Relaxed surfaces of Se2OK6 (Cmce)

Miller indices refer to the conventional cell with roughly a = 7.2 Å, b = 21.1 Å, c = 7.3 Å. A slab's termination, or an adsorbate's site, needn't be the most stable one. Unless it was free, the lattice is the bulk crystal's, which may come from another functional.

A (131) slab (36 K, 6 O and 12 Se atoms), relaxed in r2SCAN with the first 18 atoms held:
54
Lattice="10.3748 0 0 -2.8996 13.0161 0 0 0 27.3482" pbc="T T F"
K 2.084 8.245 11.937
K 2.39 12.017 12.004
K 7.781 4.11 12.579
K 8.087 7.776 12.567
K 2.594 4.261 12.691
K 5.085 9.371 13.265
Se 2.71 1.019 13.525
Se 7.869 1.035 13.502
O 2.492 9.92 13.674
O 7.679 9.92 13.674
Se 0.015 5.788 13.846
Se 5.173 5.805 13.823
K -0.102 10.469 14.083
K 5.289 2.562 14.657
K 0.102 2.713 14.77
K 7.271 12.064 14.782
K 2.594 7.823 15.344
K 2.9 11.595 15.411
K 0.023 2.363 8.156
K 2.502 7.211 8.268
K 7.495 11.075 8.267
K 7.633 7.237 8.358
K 5.216 2.392 8.619
K 2.39 10.864 8.585
Se 7.858 4.123 9.378
Se 2.488 4.15 9.415
Se -0.24 8.947 9.519
O 5.271 0.06 9.555
O 0.092 0.178 9.551
Se 5.055 8.918 9.567
K 7.738 0.525 10.097
K 2.816 0.567 10.078
K -0.051 5.777 10.446
K 5.149 5.725 10.533
K 7.792 11.08 11.363
K 0.117 1.802 11.452
K 7.766 5.022 15.896
K 7.566 8.76 15.985
K 2.734 1.099 16.815
K 7.934 1.046 16.902
K 0.145 6.298 17.251
K 5.067 6.256 17.27
O 7.791 6.646 17.797
O 2.612 6.763 17.793
Se -0.071 10.922 17.781
Se 5.224 10.892 17.829
Se 5.395 2.673 17.933
Se 0.025 2.701 17.97
K 2.667 4.432 18.73
K 2.594 8.976 18.763
K -2.65 12.603 18.99
K 7.864 8.765 19.081
K 2.481 12.629 19.08
K 7.86 4.461 19.192

A (111) slab (36 K, 6 O and 12 Se atoms), relaxed in r2SCAN with the first 20 atoms held:
54
Lattice="10.3748 0 0 2.4917 10.7557 0 0 0 30.3221" pbc="T T F"
K 7.577 10.716 12.481
K 10.273 1.289 12.811
Se 2.477 3.744 13.406
Se 7.694 3.738 13.433
K 10.273 5.599 13.881
K 5.085 5.781 13.926
K 2.084 8.539 14.206
K 8.087 8.35 14.968
K 5.085 10.091 14.996
O 0 0 15.161
O 5.187 0 15.161
K 7.781 0.664 15.326
K 4.779 2.405 15.354
K 10.783 2.216 16.116
K 7.781 4.974 16.396
K 2.594 5.157 16.441
Se 5.173 7.018 16.889
Se 10.389 7.011 16.916
K 2.594 9.467 17.511
K 5.289 0.04 17.841
K 5.072 2.59 7.911
K 10.251 2.73 8.274
K 5.04 6.534 8.417
Se 2.57 4.622 8.496
Se 7.543 4.643 8.502
K 10.242 6.325 8.515
K 7.617 9.566 9.639
O 5.088 1.225 10.113
K 2.431 9.516 10.123
O 10.277 1.152 10.191
K 2.375 1.819 10.467
K 7.799 1.801 10.477
K 5.098 3.562 11.11
K 2.346 6.117 11.257
K 7.724 6.141 11.3
Se 5.09 8.139 11.612
Se 10.141 8.221 11.644
Se 2.726 2.535 18.678
Se 7.776 2.617 18.71
K 5.143 4.614 19.022
K 10.521 4.639 19.065
K 7.768 7.194 19.212
K 5.068 8.955 19.845
K 10.491 8.936 19.855
O 2.589 9.604 20.131
K 10.436 1.24 20.199
O 7.778 9.531 20.209
K 5.25 1.189 20.683
K 2.625 4.43 21.807
Se 5.323 6.113 21.82
Se 10.296 6.134 21.826
K 7.826 4.222 21.905
K 2.616 8.026 22.048
K 7.795 8.166 22.411

A (130) slab (36 K, 6 O and 12 Se atoms), relaxed in r2SCAN with the first 26 atoms held:
54
Lattice="7.4789 0 0 0 15.01 0 0 0 31.4835" pbc="T T F"
K 1.87 7.57 12.059
Se 0.02 10.193 12.184
K 1.87 13.242 12.75
K 4.306 10.771 12.781
K 0.566 1.656 13.702
K 5.609 14.194 13.733
Se 3.76 2.233 14.299
K 5.609 4.856 14.424
O 3.739 12.427 14.492
K 1.87 4.987 14.559
Se 3.719 7.61 14.685
K 1.87 10.659 15.25
K 6.913 8.187 15.281
K 5.609 11.611 16.234
K 3.173 14.082 16.203
Se 7.459 14.66 16.799
K 5.609 2.273 16.924
O 0 9.843 16.992
K 1.87 2.404 17.06
Se 0.02 5.027 17.185
K 4.306 5.604 17.781
K 1.87 8.075 17.75
K 5.609 9.027 18.734
K 0.566 11.499 18.703
Se 3.76 12.076 19.299
K 5.609 14.699 19.425
K 3.99 0.623 8.159
K 5.473 4.691 9.225
K 5.541 10.168 9.318
O 3.898 2.704 9.425
K 2.256 4.669 9.448
Se 3.759 7.588 9.396
K 1.976 10.243 9.515
Se 3.754 12.877 9.848
K 6.998 13.319 10.416
K 2.163 1.546 11.054
K 5.577 1.965 11.384
Se 0.068 4.685 11.842
O 0.03 0.118 11.93
K 5.665 7.399 11.918
Se 3.808 2.574 19.641
O 3.77 7.142 19.554
K 1.926 14.87 19.565
K 1.838 5.295 20.099
K 5.902 5.714 20.43
K 3.259 8.95 21.068
Se 0.014 9.392 21.635
K 5.995 2.591 22.035
K 5.715 12.027 21.969
O 0.158 4.556 22.059
Se 0.019 14.682 22.088
K 1.801 12.101 22.165
K 1.734 2.569 22.259
K 0.25 6.636 23.324

A (101) slab (60 K, 10 O and 20 Se atoms), relaxed in r2SCAN with the first 18 atoms held:
90
Lattice="10.3748 0 0 0 20.8776 0 0 0 26.7117" pbc="T T F"
K 10.17 2.381 12.963
K 4.983 18.497 12.963
Se 0.189 7.228 13.342
Se 5.377 13.65 13.342
O 0.204 0 13.356
O 5.391 0 13.356
K 2.798 0.684 13.356
K 2.798 5.125 13.356
K 7.985 5.313 13.356
Se 5.406 7.228 13.37
K 7.985 9.754 13.356
K 2.798 11.123 13.356
Se 0.218 13.65 13.37
K 2.798 15.564 13.356
K 7.985 15.752 13.356
K 7.985 20.193 13.356
K 5.8 2.381 13.748
K 0.612 18.497 13.748
K 7.816 7.007 6.764
K 2.629 13.87 6.764
K 2.505 5.828 7.754
K 7.693 15.049 7.754
K 5.504 2.616 8.249
K 0.316 18.262 8.249
Se 5.149 7.338 8.289
Se 0.037 7.686 8.308
K 2.931 9.894 8.305
K 8.119 10.984 8.305
Se 5.224 13.191 8.308
Se 10.336 13.539 8.289
O 5.306 0.173 8.455
O 0.119 20.705 8.455
K 2.697 0.271 8.581
K 7.885 20.607 8.581
K 10.299 2.269 8.808
K 5.112 18.608 8.808
K 7.579 8.031 10.446
K 2.392 12.846 10.446
Se 2.66 3.264 10.503
Se 7.847 17.614 10.503
K 10.353 5.446 10.572
K 5.166 15.432 10.572
K 5.338 5.236 10.658
K 0.15 15.642 10.658
Se 7.81 3.128 10.766
K 0.166 9.915 10.827
O 2.757 10.436 10.807
O 7.944 10.442 10.807
K 5.353 10.962 10.827
Se 2.622 17.749 10.766
K 5.363 0.828 10.919
K 0.176 20.05 10.919
K 3.01 8.027 11.182
K 8.197 12.851 11.182
K 2.585 8.027 15.53
K 7.773 12.851 15.53
K 0.232 0.828 15.793
K 5.419 20.05 15.793
Se 8.16 3.128 15.945
K 5.43 9.915 15.885
O 2.838 10.436 15.905
O 8.026 10.442 15.905
K 0.242 10.962 15.885
Se 2.973 17.749 15.945
K 0.257 5.236 16.054
K 5.617 5.446 16.14
K 0.429 15.432 16.14
K 5.445 15.642 16.054
Se 2.936 3.264 16.208
Se 8.123 17.614 16.208
K 8.391 8.031 16.265
K 3.203 12.846 16.265
K 5.671 2.269 17.904
K 0.483 18.608 17.904
K 2.898 0.271 18.131
K 8.085 20.607 18.131
O 0.289 0.173 18.257
O 5.477 20.705 18.257
Se 0.447 7.338 18.423
Se 5.558 7.686 18.404
K 2.664 9.894 18.406
K 7.851 10.984 18.406
Se 0.371 13.191 18.404
Se 5.634 13.539 18.423
K 0.092 2.616 18.462
K 5.279 18.262 18.462
K 3.09 5.828 18.958
K 8.277 15.049 18.958
K 8.154 7.007 19.948
K 2.966 13.87 19.948
